Relaxed structures from a DFT study of the antiphase boundary on (0 0 1) with displacement vector 1/2[1 0 0] in fluorite NiSi2

They can include metastable forms and reference structures, such as a clean host or a free molecule. Learned potentials proposed many of the starting structures, and made any amorphous part.

The faulted cell (13 Ni and 26 Si atoms), relaxed in r2SCAN:
39
Lattice="3.8085 0 0.0005 0 3.8085 -0.0005 -1.8992 -1.9087 34.7501" pbc="T T T"
Ni 0 0 0
Si 1.905 -0.002 1.347
Si -0.001 1.905 1.347
Ni 1.903 1.902 2.699
Si 1.908 -0.001 4.044
Si 0.001 1.905 4.044
Ni 0.004 0 5.404
Si 1.913 0.004 6.737
Si 0.009 1.91 6.737
Ni 1.925 1.92 8.049
Si 1.546 -0.061 9.362
Si -0.056 1.545 9.361
Ni 1.925 1.92 10.674
Si 1.914 0.004 11.986
Si 0.009 1.907 11.986
Ni 0.004 -0.003 13.32
Si 1.909 -0.005 14.68
Si 0.004 1.902 14.68
Ni 1.907 1.898 16.025
Si 1.911 -0.006 17.375
Si 0.003 1.901 17.375
Ni 0.007 -0.003 18.725
Si 1.91 -0.007 20.071
Si 0.005 1.9 20.07
Ni 1.91 1.898 21.43
Si 1.905 -0.011 22.764
Si 0 1.892 22.764
Ni -0.011 -0.024 24.076
Si 1.97 0.351 25.389
Si 0.368 1.956 25.388
Ni -0.011 -0.025 26.701
Si 1.906 -0.015 28.013
Si 0.001 1.891 28.013
Ni 1.911 1.895 29.346
Si 1.914 -0.01 30.706
Si 0.006 1.897 30.706
Ni 0.011 -0.006 32.051
Si 1.915 -0.009 33.403
Si 0.009 1.897 33.403
